Relaxed structures: P63/mmc PtSb(10-10) on P-3m1 MgO2H2(0001)

3 cells of PtSb(10-10) on 8 of MgO2H2(0001), with [0001] along [1-100]; the film is strained by +0.0% and −2.1% in the plane and +1.2% along its normal. The learned potential PET-MAD placed the film on the substrate, for up to three pairs of terminations. DFT then relaxed up to 6 Å on each side of the interface, with the rest of the substrate held and the rest of the film rigid, and the same atoms of each slab alone.

The interface (64 H, 32 Mg, 64 O, 24 Pt and 24 Sb atoms), relaxed in r2SCAN+rVV10:
208
Lattice="0 5.4035 0 -12.4789 0 0 0 0 48" pbc="T T F"
H -10.908 0.891 7.409
H -7.788 0.891 7.409
H -4.668 0.891 7.409
H -1.549 0.891 7.409
H -12.468 3.593 7.409
H -9.348 3.593 7.409
H -6.228 3.593 7.409
H -3.109 3.593 7.409
O -10.914 0.896 8.364
O -7.794 0.896 8.364
O -4.675 0.896 8.364
O -1.555 0.896 8.364
O -12.474 3.598 8.364
O -9.354 3.598 8.364
O -6.234 3.598 8.364
O -3.115 3.598 8.364
Mg -10.914 2.698 9.388
Mg -7.795 2.698 9.388
Mg -4.675 2.698 9.388
Mg -1.555 2.698 9.388
Mg -12.474 5.399 9.388
Mg -9.355 5.399 9.388
Mg -6.235 5.399 9.388
Mg -3.115 5.399 9.388
O -12.472 1.796 10.434
O -9.353 1.796 10.434
O -6.233 1.796 10.434
O -3.113 1.796 10.434
O -10.912 4.498 10.434
O -7.793 4.498 10.434
O -4.673 4.498 10.434
O -1.553 4.498 10.434
H -12.477 1.798 11.393
H -9.357 1.798 11.393
H -6.237 1.798 11.393
H -3.118 1.798 11.393
H -10.917 4.5 11.393
H -7.797 4.5 11.393
H -4.678 4.5 11.393
H -1.558 4.5 11.393
H -10.919 0.901 12.014
H -7.799 0.901 12.014
H -4.68 0.901 12.014
H -1.56 0.901 12.014
H -9.359 3.602 12.014
H -6.239 3.602 12.014
H -3.12 3.602 12.014
H 0 3.602 12.014
O -10.919 0.901 12.979
O -7.799 0.901 12.979
O -4.68 0.901 12.979
O -1.56 0.901 12.979
O -9.359 3.602 12.979
O -6.239 3.602 12.979
O -3.12 3.602 12.979
O 0 3.602 12.979
Mg -9.359 0 14.017
Mg -6.239 0 14.017
Mg -3.12 0 14.017
Mg 0 0 14.017
Mg -10.919 2.702 14.017
Mg -7.799 2.702 14.017
Mg -4.68 2.702 14.017
Mg -1.56 2.702 14.017
O -9.359 1.801 15.054
O -6.239 1.801 15.054
O -3.12 1.801 15.054
O 0 1.801 15.054
O -10.919 4.503 15.054
O -7.799 4.503 15.054
O -4.68 4.503 15.054
O -1.56 4.503 15.054
H -9.359 1.801 16.019
H -6.239 1.801 16.019
H -3.12 1.801 16.019
H 0 1.801 16.019
H -10.919 4.503 16.019
H -7.799 4.503 16.019
H -4.68 4.503 16.019
H -1.56 4.503 16.019
H -10.919 0.901 16.588
H -7.799 0.901 16.588
H -4.68 0.901 16.588
H -1.56 0.901 16.588
H -9.359 3.602 16.588
H -6.239 3.602 16.588
H -3.12 3.602 16.588
H 0 3.602 16.588
O -10.919 0.901 17.552
O -7.799 0.901 17.552
O -4.68 0.901 17.552
O -1.56 0.901 17.552
O -9.359 3.602 17.552
O -6.239 3.602 17.552
O -3.12 3.602 17.552
O 0 3.602 17.552
Mg -9.359 0 18.59
Mg -6.239 0 18.59
Mg -3.12 0 18.59
Mg 0 0 18.59
Mg -10.919 2.702 18.59
Mg -7.799 2.702 18.59
Mg -4.68 2.702 18.59
Mg -1.56 2.702 18.59
O -9.359 1.801 19.628
O -6.239 1.801 19.628
O -3.12 1.801 19.628
O 0 1.801 19.628
O -10.919 4.503 19.628
O -7.799 4.503 19.628
O -4.68 4.503 19.628
O -1.56 4.503 19.628
H -12.441 1.804 20.588
H -9.376 1.825 20.589
H -6.287 1.777 20.588
H -3.093 1.775 20.588
H -10.938 4.479 20.588
H -7.753 4.489 20.588
H -1.601 4.513 20.588
H -4.671 4.552 20.588
H -10.901 0.87 21.207
H -7.849 0.893 21.209
H -1.518 0.936 21.214
H -4.691 0.991 21.218
H -3.155 3.547 21.244
H -9.339 3.625 21.236
H -6.179 3.554 21.242
H -0.05 3.594 21.238
O -10.918 0.893 22.168
O -7.803 0.901 22.169
O -4.681 0.925 22.177
O -1.557 0.914 22.174
O -9.357 3.597 22.196
O -6.232 3.593 22.201
O -3.125 3.593 22.204
O -0.007 3.595 22.199
Mg -6.241 0.005 23.194
Mg -3.12 0.01 23.186
Mg -10.92 2.696 23.227
Mg -7.799 2.698 23.24
Mg -9.36 5.395 23.223
Mg 0.001 5.401 23.211
Mg -4.68 2.706 23.285
Mg -1.561 2.702 23.264
O -9.365 1.782 24.247
O -4.677 4.539 24.247
O -1.571 4.526 24.25
O -12.466 1.784 24.26
O -6.255 1.785 24.274
O -3.115 1.789 24.285
O -10.924 4.504 24.263
O -7.788 4.511 24.257
H -12.381 1.675 25.207
H -9.402 1.663 25.197
H -6.346 1.694 25.224
H -3.079 1.715 25.24
H -10.956 4.545 25.22
H -7.711 4.581 25.21
H -4.647 4.723 25.186
H -1.649 4.652 25.196
Sb -4.959 3.146 27.421
Sb -9.118 3.193 27.428
Sb -0.799 3.168 27.423
Pt -11.196 1.823 28.624
Pt -7.043 1.82 28.625
Pt -2.877 1.816 28.624
Pt -11.201 4.521 28.627
Pt -7.032 4.517 28.626
Pt -2.882 4.514 28.622
Sb -9.118 0.468 29.679
Sb -4.958 0.465 29.678
Sb -0.8 0.466 29.678
Sb -11.198 3.167 30.967
Sb -7.038 3.168 30.967
Sb -2.879 3.17 30.966
Pt -4.959 1.813 32.15
Pt -9.118 1.816 32.157
Pt -0.798 1.814 32.153
Pt -9.118 4.523 32.151
Pt -4.958 4.52 32.159
Pt -0.8 4.521 32.155
Sb -11.198 0.466 33.364
Sb -7.038 0.466 33.364
Sb -2.879 0.466 33.364
Sb -9.118 3.168 34.56
Sb -4.958 3.168 34.56
Sb -0.799 3.168 34.56
Pt -11.197 1.82 35.768
Pt -7.038 1.82 35.768
Pt -2.878 1.82 35.768
Pt -11.199 4.516 35.771
Pt -7.04 4.516 35.771
Pt -2.88 4.516 35.771
Sb -9.118 0.464 36.959
Sb -4.959 0.464 36.959
Sb -0.799 0.464 36.959
Sb -11.199 3.164 38.226
Sb -7.039 3.164 38.226
Sb -2.88 3.164 38.226
Pt -9.119 1.808 39.307
Pt -4.959 1.808 39.307
Pt -0.8 1.808 39.307
Pt -9.124 4.519 39.305
Pt -4.964 4.519 39.305
Pt -0.804 4.519 39.305
Sb -11.197 0.463 40.531
Sb -7.038 0.463 40.531
Sb -2.878 0.463 40.531

The strained slab of P63/mmc PtSb(10-10) alone (24 Pt and 24 Sb atoms), relaxed in r2SCAN+rVV10:
48
Lattice="0 5.4035 0 -12.4789 0 0 0 0 26.88" pbc="T T F"
Sb -9.119 3.17 6.897
Sb -4.959 3.17 6.897
Sb -0.799 3.169 6.897
Pt -11.199 1.822 8.107
Pt -7.039 1.822 8.107
Pt -2.88 1.822 8.107
Pt -11.198 4.516 8.107
Pt -7.038 4.516 8.106
Pt -2.878 4.516 8.107
Sb -9.119 0.468 9.155
Sb -4.959 0.468 9.155
Sb -0.799 0.468 9.155
Sb -11.197 3.17 10.448
Sb -7.038 3.17 10.448
Sb -2.878 3.17 10.448
Pt -9.118 1.817 11.63
Pt -4.958 1.817 11.63
Pt -0.799 1.817 11.63
Pt -9.118 4.524 11.633
Pt -4.958 4.524 11.633
Pt -0.798 4.524 11.633
Sb -11.197 0.469 12.843
Sb -7.038 0.469 12.843
Sb -2.878 0.469 12.843
Sb -9.118 3.171 14.039
Sb -4.958 3.171 14.039
Sb -0.798 3.171 14.039
Pt -11.197 1.823 15.247
Pt -7.037 1.823 15.247
Pt -2.877 1.823 15.247
Pt -11.199 4.519 15.25
Pt -7.039 4.519 15.25
Pt -2.879 4.519 15.25
Sb -9.118 0.468 16.438
Sb -4.958 0.468 16.438
Sb -0.798 0.468 16.438
Sb -11.198 3.167 17.705
Sb -7.039 3.167 17.705
Sb -2.879 3.167 17.705
Pt -9.118 1.812 18.785
Pt -4.959 1.812 18.785
Pt -0.799 1.812 18.785
Pt -9.123 4.522 18.784
Pt -4.963 4.522 18.784
Pt -0.804 4.522 18.784
Sb -11.197 0.466 20.01
Sb -7.037 0.466 20.01
Sb -2.878 0.466 20.01
